Relaxed structures from a DFT study of Pb on Si's site at the 30° Shockley partial in Si (Fd-3m)

They can include metastable forms and reference structures, such as a clean host or a free molecule. Learned potentials proposed many of the starting structures, and made any amorphous part.

The defect in the perfect supercell (PbSi575), relaxed in r2SCAN:
576
Lattice="20.0042 -18.8602 0 20.0042 18.8602 0 0 0 15.3993" pbc="T T T"
Si 20.004 -16.502 0.001
Si 22.226 -15.718 0.001
Si 15.559 -13.355 0.001
Si 22.224 -13.361 0.001
Si 17.781 -12.571 0
Si 24.445 -12.577 0.001
Si 11.113 -10.214 0
Si 17.78 -10.215 0
Si 24.443 -10.219 0.002
Si 13.336 -9.429 0
Si 20.003 -9.43 0
Si 26.665 -9.434 0.002
Si 13.336 -7.072 0
Si 20 -7.073 0
Si 26.632 -7.074 0.02
Si 8.892 -6.286 0
Si 15.558 -6.287 0
Si 22.221 -6.287 0.001
Si 28.842 -6.288 0.026
Si 8.891 -3.929 0
Si 15.559 -3.93 0
Si 22.225 -3.93 0
Si 35.562 -3.927 0.004
Si 4.446 -3.143 0
Si 11.114 -3.143 0
Si 17.781 -3.145 0
Si 24.447 -3.143 0.001
Si 31.102 -3.092 0.026
Si 4.445 -0.786 0
Si 11.114 -0.786 0
Si 17.782 -0.789 0
Si 24.449 -0.785 0
Si 37.788 -0.783 0.001
Si 31.105 -0.747 0.02
Si 0.002 0 0.001
Si 6.668 -0.001 0
Si 13.336 -0.001 0
Si 20.004 -0.001 0
Si 26.671 0.003 0.001
Si 33.341 0.009 0.002
Si 6.667 2.355 0
Si 13.337 2.356 0
Si 20.005 2.356 0
Si 26.672 2.36 0
Si 33.341 2.365 0.002
Si 8.891 3.14 0.001
Si 15.561 3.138 -0.001
Si 22.227 3.143 0
Si 35.564 3.149 0.001
Si 28.893 3.15 0.001
Si 8.889 5.497 0.001
Si 15.562 5.495 0
Si 22.228 5.5 0
Si 28.894 5.506 0
Si 11.113 6.285 0.001
Si 17.784 6.283 0.001
Si 24.45 6.287 0
Si 31.117 6.29 0
Si 11.111 8.644 0.004
Si 17.786 8.641 0.002
Si 24.451 8.645 0
Si 13.355 9.383 0.03
Si 20.008 9.429 0.001
Si 26.673 9.432 0
Si 20.01 11.787 0
Si 26.674 11.789 0
Si 15.609 12.571 0.03
Si 22.231 12.573 -0.001
Si 22.228 14.931 0
Si 17.782 15.717 0.001
Si 13.443 11.711 0.176
Si 18.892 -15.716 1.926
Si 18.891 -13.359 1.926
Si 25.56 -13.361 1.925
Si 14.447 -12.57 1.926
Si 21.113 -12.575 1.926
Si 14.447 -10.214 1.925
Si 21.111 -10.218 1.926
Si 27.78 -10.218 1.926
Si 10.002 -9.428 1.925
Si 16.669 -9.429 1.925
Si 23.332 -9.432 1.927
Si 10.003 -7.071 1.924
Si 16.668 -7.072 1.925
Si 23.318 -7.074 1.933
Si 30.006 -7.078 1.924
Si 12.225 -6.286 1.924
Si 18.89 -6.288 1.925
Si 25.533 -6.286 1.94
Si 5.558 -3.928 1.925
Si 12.225 -3.929 1.925
Si 18.892 -3.931 1.925
Si 25.557 -3.928 1.926
Si 32.233 -3.926 1.924
Si 7.78 -3.143 1.925
Si 14.447 -3.144 1.925
Si 21.114 -3.144 1.925
Si 27.782 -3.142 1.925
Si 34.454 -3.139 1.929
Si 1.114 -0.785 1.926
Si 7.78 -0.787 1.925
Si 14.448 -0.787 1.924
Si 21.116 -0.787 1.925
Si 27.781 -0.782 1.927
Si 34.452 -0.781 1.926
Si 3.336 0.001 1.926
Si 10.002 -0.002 1.925
Si 16.671 -0.004 1.924
Si 23.338 0 1.925
Si 29.996 0.027 1.94
Si 36.675 0.002 1.926
Si 3.334 2.358 1.926
Si 10.002 2.354 1.926
Si 16.672 2.353 1.924
Si 23.339 2.357 1.925
Si 30 2.378 1.933
Si 36.674 2.359 1.925
Si 5.557 3.142 1.925
Si 12.225 3.139 1.925
Si 18.894 3.141 1.925
Si 25.561 3.145 1.925
Si 32.228 3.15 1.927
Si 12.226 5.496 1.926
Si 18.895 5.498 1.925
Si 25.561 5.502 1.925
Si 32.228 5.506 1.926
Si 7.778 6.284 1.925
Si 14.458 6.258 1.938
Si 21.117 6.286 1.925
Si 27.783 6.291 1.925
Si 14.463 8.606 1.946
Si 21.119 8.643 1.925
Si 27.784 8.647 1.924
Si 9.999 9.426 1.929
Si 16.677 9.425 1.929
Si 23.341 9.43 1.925
Si 16.71 11.785 1.946
Si 23.343 11.788 1.925
Si 18.922 12.573 1.938
Si 25.564 12.575 1.924
Si 18.897 14.932 1.926
Si 21.119 15.718 1.926
Si 32.231 -6.288 1.971
Si 11.113 -10.213 3.85
Si 13.335 -9.428 3.85
Si 13.334 -7.072 3.849
Si 8.893 -6.285 3.849
Si 15.556 -6.287 3.849
Si 28.893 -6.288 3.848
Si 8.892 -3.929 3.85
Si 15.558 -3.93 3.85
Si 28.895 -3.929 3.849
Si 11.114 -3.144 3.85
Si 17.781 -3.146 3.849
Si 31.117 -3.141 3.848
Si 11.114 -0.787 3.85
Si 17.783 -0.791 3.848
Si 13.336 -0.003 3.85
Si 20.004 -0.002 3.849
Si 20.006 2.355 3.849
Si 22.227 3.143 3.849
Si 22.229 5.5 3.849
Si 24.451 6.287 3.849
Si 24.452 8.645 3.849
Si 26.673 9.434 3.849
Si 26.676 11.79 3.848
Si 20.004 -16.502 3.85
Si 22.227 -15.717 3.85
Si 15.557 -13.358 3.85
Si 22.226 -13.36 3.85
Si 17.78 -12.573 3.85
Si 24.448 -12.574 3.85
Si 17.778 -10.216 3.85
Si 24.447 -10.217 3.85
Si 20 -9.431 3.851
Si 26.669 -9.431 3.85
Si 19.995 -7.074 3.853
Si 26.668 -7.073 3.85
Si 22.214 -6.287 3.856
Si 22.224 -3.93 3.851
Si 35.566 -3.929 3.852
Si 4.448 -3.142 3.85
Si 24.447 -3.142 3.851
Si 4.447 -0.785 3.85
Si 24.447 -0.785 3.851
Si 31.116 -0.781 3.85
Si 37.786 -0.785 3.85
Si 0.001 0 3.85
Si 6.669 0 3.85
Si 26.669 0.002 3.851
Si 33.339 0.003 3.851
Si 6.669 2.357 3.85
Si 13.338 2.354 3.85
Si 26.671 2.36 3.851
Si 33.339 2.36 3.85
Si 8.891 3.142 3.85
Si 15.564 3.129 3.854
Si 35.562 3.145 3.85
Si 28.89 3.156 3.856
Si 8.891 5.499 3.85
Si 15.568 5.481 3.859
Si 28.892 5.51 3.853
Si 11.114 6.283 3.851
Si 17.786 6.281 3.852
Si 31.116 6.291 3.85
Si 11.115 8.641 3.852
Si 17.788 8.639 3.853
Si 13.339 9.424 3.852
Si 20.011 9.428 3.852
Si 13.34 11.785 3.874
Si 20.025 11.786 3.859
Si 15.566 12.573 3.853
Si 22.242 12.574 3.854
Si 22.231 14.932 3.85
Si 17.784 15.717 3.851
Si 18.892 -15.717 5.775
Si 18.892 -13.359 5.775
Si 25.561 -13.36 5.775
Si 14.446 -12.572 5.775
Si 21.114 -12.574 5.775
Si 14.445 -10.215 5.775
Si 21.113 -10.217 5.775
Si 27.783 -10.217 5.775
Si 10.002 -9.427 5.775
Si 16.667 -9.43 5.775
Si 23.335 -9.431 5.775
Si 10.003 -7.071 5.775
Si 16.663 -7.073 5.775
Si 23.334 -7.073 5.775
Si 30.005 -7.074 5.775
Si 12.225 -6.286 5.775
Si 18.883 -6.287 5.775
Si 25.558 -6.287 5.775
Si 32.228 -6.286 5.775
Si 5.559 -3.928 5.775
Si 12.224 -3.93 5.775
Si 18.891 -3.931 5.775
Si 25.56 -3.929 5.775
Si 32.229 -3.927 5.775
Si 7.781 -3.142 5.775
Si 14.447 -3.145 5.775
Si 21.113 -3.143 5.775
Si 27.783 -3.143 5.775
Si 34.452 -3.142 5.775
Si 1.113 -0.785 5.775
Si 7.781 -0.786 5.775
Si 14.448 -0.789 5.775
Si 21.114 -0.786 5.775
Si 27.783 -0.785 5.775
Si 34.451 -0.784 5.775
Si 3.335 0.001 5.775
Si 10.003 -0.001 5.775
Si 16.673 -0.011 5.775
Si 23.335 0.001 5.775
Si 30.005 0.003 5.775
Si 36.674 0.001 5.775
Si 16.677 2.343 5.775
Si 3.334 2.358 5.775
Si 10.003 2.356 5.775
Si 23.337 2.358 5.775
Si 30.005 2.362 5.775
Si 36.674 2.358 5.775
Si 5.557 3.143 5.775
Si 12.226 3.14 5.775
Si 18.896 3.138 5.775
Si 25.559 3.145 5.775
Si 32.228 3.146 5.775
Si 12.227 5.497 5.775
Si 18.899 5.496 5.775
Si 25.561 5.503 5.775
Si 32.227 5.504 5.775
Si 7.779 6.286 5.775
Si 14.451 6.278 5.775
Si 21.12 6.284 5.775
Si 27.78 6.296 5.775
Si 14.451 8.637 5.775
Si 21.122 8.641 5.775
Si 27.783 8.651 5.775
Si 10.002 9.429 5.775
Si 16.674 9.428 5.775
Si 23.343 9.43 5.775
Si 16.678 11.786 5.775
Si 23.354 11.787 5.775
Si 18.901 12.573 5.775
Si 25.571 12.575 5.775
Si 18.897 14.931 5.775
Si 21.119 15.718 5.775
Si 20.004 -16.502 7.699
Si 22.227 -15.717 7.7
Si 15.557 -13.358 7.699
Si 22.226 -13.36 7.699
Si 17.78 -12.573 7.699
Si 24.448 -12.574 7.699
Si 11.113 -10.213 7.7
Si 17.779 -10.216 7.699
Si 24.447 -10.217 7.699
Si 13.335 -9.428 7.7
Si 20 -9.431 7.699
Si 26.669 -9.431 7.699
Si 13.334 -7.072 7.7
Si 19.995 -7.074 7.696
Si 26.667 -7.073 7.699
Si 8.893 -6.285 7.701
Si 15.556 -6.287 7.7
Si 22.214 -6.287 7.694
Si 28.892 -6.288 7.701
Si 8.892 -3.929 7.7
Si 15.558 -3.93 7.7
Si 22.224 -3.93 7.699
Si 28.895 -3.929 7.701
Si 35.566 -3.929 7.698
Si 4.448 -3.142 7.7
Si 11.114 -3.144 7.7
Si 17.781 -3.146 7.701
Si 24.447 -3.142 7.698
Si 31.117 -3.141 7.701
Si 4.447 -0.785 7.699
Si 11.114 -0.787 7.7
Si 17.783 -0.79 7.701
Si 24.447 -0.785 7.698
Si 31.116 -0.781 7.699
Si 37.787 -0.785 7.7
Si 0.001 0 7.7
Si 6.669 0 7.7
Si 13.336 -0.003 7.7
Si 20.004 -0.002 7.7
Si 26.669 0.002 7.698
Si 33.339 0.003 7.699
Si 6.669 2.357 7.699
Si 13.337 2.354 7.699
Si 20.006 2.355 7.7
Si 26.671 2.36 7.699
Si 33.339 2.36 7.699
Si 8.891 3.142 7.7
Si 15.564 3.129 7.695
Si 22.227 3.143 7.7
Si 35.562 3.145 7.699
Si 28.89 3.156 7.694
Si 8.891 5.499 7.7
Si 15.568 5.482 7.691
Si 22.229 5.5 7.701
Si 28.892 5.51 7.697
Si 11.114 6.284 7.699
Si 17.786 6.281 7.698
Si 24.45 6.287 7.7
Si 31.116 6.291 7.699
Si 11.115 8.641 7.698
Si 17.788 8.639 7.697
Si 24.452 8.645 7.7
Si 13.339 9.424 7.697
Si 20.011 9.428 7.698
Si 26.673 9.434 7.701
Si 13.34 11.785 7.676
Si 20.025 11.786 7.691
Si 26.676 11.79 7.702
Si 15.565 12.573 7.698
Si 22.242 12.574 7.695
Si 22.23 14.932 7.699
Si 17.784 15.717 7.699
Si 18.892 -15.716 9.624
Si 18.891 -13.359 9.624
Si 25.56 -13.361 9.624
Si 14.447 -12.57 9.624
Si 21.113 -12.575 9.624
Si 14.447 -10.214 9.624
Si 21.111 -10.218 9.623
Si 27.78 -10.218 9.624
Si 10.002 -9.428 9.625
Si 16.669 -9.429 9.624
Si 23.332 -9.432 9.623
Si 10.003 -7.071 9.626
Si 16.668 -7.072 9.624
Si 23.318 -7.074 9.617
Si 30.005 -7.078 9.626
Si 12.225 -6.286 9.625
Si 18.89 -6.288 9.624
Si 25.533 -6.286 9.61
Si 32.231 -6.288 9.579
Si 5.558 -3.928 9.625
Si 12.225 -3.929 9.625
Si 18.892 -3.931 9.625
Si 25.557 -3.928 9.623
Si 32.233 -3.926 9.626
Si 7.78 -3.143 9.625
Si 14.447 -3.144 9.625
Si 21.114 -3.144 9.624
Si 27.782 -3.142 9.625
Si 34.454 -3.139 9.621
Si 1.114 -0.785 9.624
Si 7.78 -0.787 9.624
Si 14.448 -0.787 9.625
Si 21.116 -0.787 9.625
Si 27.781 -0.782 9.623
Si 34.452 -0.781 9.624
Si 3.336 0.001 9.624
Si 10.002 -0.002 9.624
Si 16.671 -0.004 9.625
Si 23.337 0 9.625
Si 29.996 0.027 9.61
Si 36.675 0.002 9.624
Si 3.334 2.357 9.624
Si 10.002 2.354 9.624
Si 16.672 2.353 9.625
Si 23.339 2.357 9.625
Si 30 2.378 9.617
Si 36.674 2.359 9.624
Si 5.557 3.142 9.624
Si 12.225 3.139 9.624
Si 18.894 3.141 9.625
Si 25.561 3.145 9.624
Si 32.228 3.15 9.623
Si 12.226 5.496 9.623
Si 18.895 5.498 9.625
Si 25.561 5.502 9.625
Si 32.228 5.506 9.624
Si 7.778 6.284 9.624
Si 14.458 6.258 9.612
Si 21.117 6.286 9.625
Si 27.783 6.291 9.624
Si 14.463 8.606 9.604
Si 21.119 8.643 9.624
Si 27.784 8.647 9.625
Si 9.999 9.426 9.621
Si 16.677 9.425 9.621
Si 23.341 9.43 9.625
Si 16.71 11.785 9.605
Si 23.343 11.788 9.625
Si 18.922 12.573 9.612
Si 25.564 12.575 9.626
Si 18.897 14.932 9.623
Si 21.119 15.718 9.624
Si 13.442 11.712 11.375
Si 20.004 -16.502 11.549
Si 22.226 -15.718 11.549
Si 15.558 -13.355 11.549
Si 22.224 -13.361 11.549
Si 17.781 -12.571 11.549
Si 24.445 -12.577 11.548
Si 11.113 -10.214 11.55
Si 17.78 -10.215 11.549
Si 24.443 -10.219 11.548
Si 13.336 -9.429 11.55
Si 20.002 -9.43 11.549
Si 26.664 -9.434 11.547
Si 13.336 -7.072 11.55
Si 20 -7.073 11.549
Si 26.632 -7.074 11.529
Si 8.892 -6.286 11.55
Si 15.558 -6.287 11.55
Si 22.221 -6.287 11.549
Si 28.842 -6.288 11.523
Si 8.891 -3.929 11.55
Si 15.558 -3.93 11.55
Si 22.225 -3.93 11.549
Si 35.562 -3.927 11.546
Si 4.446 -3.143 11.55
Si 11.114 -3.143 11.55
Si 17.781 -3.145 11.55
Si 24.447 -3.143 11.549
Si 31.102 -3.093 11.524
Si 4.445 -0.786 11.549
Si 11.114 -0.786 11.55
Si 17.782 -0.789 11.55
Si 24.449 -0.785 11.549
Si 37.788 -0.783 11.549
Si 31.105 -0.747 11.529
Si 0.002 0 11.549
Si 6.668 -0.001 11.549
Si 13.336 -0.001 11.55
Si 20.004 -0.001 11.55
Si 26.671 0.003 11.549
Si 33.341 0.009 11.547
Si 6.667 2.355 11.549
Si 13.337 2.356 11.55
Si 20.005 2.356 11.55
Si 26.672 2.36 11.549
Si 33.341 2.365 11.548
Si 8.891 3.14 11.549
Si 22.227 3.143 11.55
Si 35.564 3.149 11.549
Si 28.893 3.15 11.549
Si 8.889 5.497 11.549
Si 15.562 5.495 11.549
Si 22.228 5.5 11.55
Si 28.894 5.506 11.55
Si 11.113 6.285 11.549
Si 17.784 6.283 11.549
Si 24.45 6.288 11.55
Si 31.117 6.29 11.549
Si 11.111 8.644 11.546
Si 17.786 8.641 11.548
Si 24.451 8.645 11.55
Si 13.355 9.383 11.52
Si 20.008 9.429 11.549
Si 26.673 9.432 11.55
Si 20.01 11.787 11.549
Si 26.674 11.789 11.55
Si 15.608 12.571 11.521
Si 22.228 14.931 11.55
Si 17.782 15.717 11.549
Si 28.892 -3.926 11.553
Si 15.561 3.138 11.55
Si 22.231 12.573 11.55
Si 18.9 -15.707 13.475
Si 18.896 -13.352 13.474
Si 25.547 -13.375 13.474
Si 14.447 -12.571 13.474
Si 21.117 -12.57 13.474
Si 27.756 -10.252 13.474
Si 14.447 -10.215 13.474
Si 21.115 -10.214 13.474
Si 10.002 -9.428 13.474
Si 16.669 -9.43 13.474
Si 23.337 -9.43 13.474
Si 10.003 -7.071 13.474
Si 16.668 -7.073 13.474
Si 23.331 -7.072 13.474
Si 29.795 -7.147 13.474
Si 12.225 -6.286 13.474
Si 18.89 -6.288 13.474
Si 25.552 -6.286 13.474
Pb 32.227 -6.287 13.475
Si 5.557 -3.928 13.475
Si 12.225 -3.929 13.474
Si 18.892 -3.931 13.474
Si 25.557 -3.929 13.474
Si 32.228 -3.707 13.474
Si 7.78 -3.143 13.475
Si 14.447 -3.144 13.474
Si 21.114 -3.144 13.474
Si 27.778 -3.139 13.474
Si 34.482 -3.094 13.475
Si 1.109 -0.788 13.474
Si 7.78 -0.786 13.474
Si 14.448 -0.787 13.474
Si 21.116 -0.787 13.474
Si 27.782 -0.781 13.474
Si 34.475 -0.748 13.474
Si 3.331 -0.004 13.475
Si 10.003 0 13.474
Si 16.671 -0.004 13.474
Si 23.338 0 13.474
Si 30.003 0.01 13.474
Si 36.692 0.025 13.475
Si 3.328 2.351 13.474
Si 10.003 2.357 13.474
Si 16.672 2.353 13.474
Si 23.338 2.357 13.474
Si 30.004 2.366 13.474
Si 36.684 2.376 13.474
Si 5.55 3.132 13.475
Si 12.225 3.143 13.475
Si 18.894 3.141 13.475
Si 25.561 3.145 13.475
Si 32.229 3.147 13.474
Si 12.225 5.501 13.475
Si 18.895 5.499 13.475
Si 25.561 5.502 13.474
Si 32.228 5.504 13.474
Si 7.762 6.26 13.475
Si 14.45 6.284 13.475
Si 21.117 6.286 13.475
Si 27.782 6.291 13.474
Si 14.454 8.642 13.475
Si 21.118 8.643 13.475
Si 27.784 8.647 13.474
Si 9.966 9.384 13.475
Si 16.676 9.425 13.475
Si 23.34 9.43 13.475
Si 16.673 11.781 13.475
Si 23.343 11.788 13.475
Si 18.895 12.572 13.475
Si 25.564 12.575 13.475
Si 18.892 14.929 13.475
Si 21.115 15.715 13.475
Si 28.892 -3.926 15.396
